Relaxed structures: RaPdCl6

In RaPdCl6, every Pd atom was replaced by Ni or Pt. Each began in the structure of RaPdCl6, and the atoms and the lattice relaxed within its symmetry.

RaPdCl6 (R-3m), relaxed in r2SCAN (VASP):
{"group": "R-3m", "cell": {"a": 9.467, "c": 8.176}, "sites": [["Cl", "18h", 0.1039, 0.5519, 0.335], ["Pd", "3b", 0, 0, 0.5], ["Ra", "3a", 0, 0, 0]]}

RaPdCl6 (R-3m), relaxed in PBEsol (VASP):
{"group": "R-3m", "cell": {"a": 9.358, "c": 8.018}, "sites": [["Cl", "18h", 0.1026, 0.5513, 0.3374], ["Pd", "3b", 0, 0, 0.5], ["Ra", "3a", 0, 0, 0]]}

RaPdCl6 (R-3m), relaxed in BEEF-vdW (VASP):
{"group": "R-3m", "cell": {"a": 9.849, "c": 8.234}, "sites": [["Cl", "18h", 0.1093, 0.5546, 0.3364], ["Pd", "3b", 0, 0, 0.5], ["Ra", "3a", 0, 0, 0]]}

RaPdCl6 (R-3m), relaxed in r2SCAN+rVV10 (VASP):
{"group": "R-3m", "cell": {"a": 9.335, "c": 8.143}, "sites": [["Cl", "18h", 0.1009, 0.5505, 0.3352], ["Pd", "3b", 0, 0, 0.5], ["Ra", "3a", 0, 0, 0]]}

RaPdCl6 (R-3m), relaxed in r2SCANh (VASP):
{"group": "R-3m", "cell": {"a": 9.458, "c": 8.17}, "sites": [["Cl", "18h", 0.1046, 0.5523, 0.3344], ["Pd", "3b", 0, 0, 0.5], ["Ra", "3a", 0, 0, 0]]}

RaPdCl6 (R-3m), relaxed in HSE06 (VASP):
{"group": "R-3m", "cell": {"a": 9.672, "c": 8.116}, "sites": [["Cl", "18h", 0.1104, 0.5552, 0.3351], ["Pd", "3b", 0, 0, 0.5], ["Ra", "3a", 0, 0, 0]]}

RaNiCl6 (R-3m), relaxed in PBEsol (VASP):
{"group": "R-3m", "cell": {"a": 9.178, "c": 7.87}, "sites": [["Cl", "18h", 0.1056, 0.5528, 0.3305], ["Ni", "3b", 0, 0, 0.5], ["Ra", "3a", 0, 0, 0]]}

RaNiCl6 (R-3m), relaxed in BEEF-vdW (VASP):
{"group": "R-3m", "cell": {"a": 9.673, "c": 8.108}, "sites": [["Cl", "18h", 0.1103, 0.2205, 0.6631], ["Ni", "3b", 0, 0, 0.5], ["Ra", "3a", 0, 0, 0]]}

RaNiCl6 (R-3m), relaxed in r2SCAN+rVV10 (VASP):
{"group": "R-3m", "cell": {"a": 9.18, "c": 7.992}, "sites": [["Cl", "18h", 0.1049, 0.5525, 0.3285], ["Ni", "3b", 0, 0, 0.5], ["Ra", "3a", 0, 0, 0]]}

RaNiCl6 (R-3m), relaxed in r2SCANh (VASP):
{"group": "R-3m", "cell": {"a": 9.303, "c": 8.033}, "sites": [["Cl", "18h", 0.1089, 0.5545, 0.3275], ["Ni", "3b", 0, 0, 0.5], ["Ra", "3a", 0, 0, 0]]}

RaNiCl6 (R-3m), relaxed in HSE06 (VASP):
{"group": "R-3m", "cell": {"a": 9.505, "c": 7.994}, "sites": [["Cl", "18h", 0.1095, 0.219, 0.6615], ["Ni", "3b", 0, 0, 0.5], ["Ra", "3a", 0, 0, 0]]}

RaPtCl6 (R-3m), relaxed in PBEsol (VASP):
{"group": "R-3m", "cell": {"a": 9.395, "c": 8.072}, "sites": [["Cl", "18h", 0.1038, 0.5519, 0.3373], ["Pt", "3b", 0, 0, 0.5], ["Ra", "3a", 0, 0, 0]]}

RaPtCl6 (R-3m), relaxed in BEEF-vdW (VASP):
{"group": "R-3m", "cell": {"a": 9.879, "c": 8.265}, "sites": [["Cl", "18h", 0.1106, 0.5553, 0.3357], ["Pt", "3b", 0, 0, 0.5], ["Ra", "3a", 0, 0, 0]]}

RaPtCl6 (R-3m), relaxed in r2SCAN+rVV10 (VASP):
{"group": "R-3m", "cell": {"a": 9.353, "c": 8.189}, "sites": [["Cl", "18h", 0.1016, 0.5508, 0.3351], ["Pt", "3b", 0, 0, 0.5], ["Ra", "3a", 0, 0, 0]]}

RaPtCl6 (R-3m), relaxed in r2SCANh (VASP):
{"group": "R-3m", "cell": {"a": 9.481, "c": 8.209}, "sites": [["Cl", "18h", 0.1052, 0.5526, 0.3343], ["Pt", "3b", 0, 0, 0.5], ["Ra", "3a", 0, 0, 0]]}

RaNiCl6 (R-3m), held on the lattice of RaPdCl6, relaxed in r2SCAN (VASP):
{"group": "R-3m", "cell": {"a": 9.471, "c": 8.175}, "sites": [["Cl", "18h", 0.1108, 0.2216, 0.6606], ["Ni", "3b", 0, 0, 0.5], ["Ra", "3a", 0, 0, 0]]}

RaNiCl6 (R-3m), held on the lattice of RaPdCl6, relaxed in PBEsol (VASP):
{"group": "R-3m", "cell": {"a": 9.358, "c": 8.018}, "sites": [["Cl", "18h", 0.1106, 0.5553, 0.3294], ["Ni", "3b", 0, 0, 0.5], ["Ra", "3a", 0, 0, 0]]}

RaNiCl6 (R-3m), held on the lattice of RaPdCl6, relaxed in BEEF-vdW (VASP):
{"group": "R-3m", "cell": {"a": 9.849, "c": 8.235}, "sites": [["Cl", "18h", 0.1081, 0.2163, 0.6623], ["Ni", "3b", 0, 0, 0.5], ["Ra", "3a", 0, 0, 0]]}

RaNiCl6 (R-3m), held on the lattice of RaPdCl6, relaxed in r2SCAN+rVV10 (VASP):
{"group": "R-3m", "cell": {"a": 9.335, "c": 8.143}, "sites": [["Cl", "18h", 0.1088, 0.5544, 0.3275], ["Ni", "3b", 0, 0, 0.5], ["Ra", "3a", 0, 0, 0]]}

RaNiCl6 (R-3m), held on the lattice of RaPdCl6, relaxed in r2SCANh (VASP):
{"group": "R-3m", "cell": {"a": 9.458, "c": 8.17}, "sites": [["Cl", "18h", 0.1103, 0.2207, 0.6599], ["Ni", "3b", 0, 0, 0.5], ["Ra", "3a", 0, 0, 0]]}

RaNiCl6 (R-3m), held on the lattice of RaPdCl6, relaxed in HSE06 (VASP):
{"group": "R-3m", "cell": {"a": 9.673, "c": 8.115}, "sites": [["Cl", "18h", 0.1074, 0.2149, 0.6607], ["Ni", "3b", 0, 0, 0.5], ["Ra", "3a", 0, 0, 0]]}
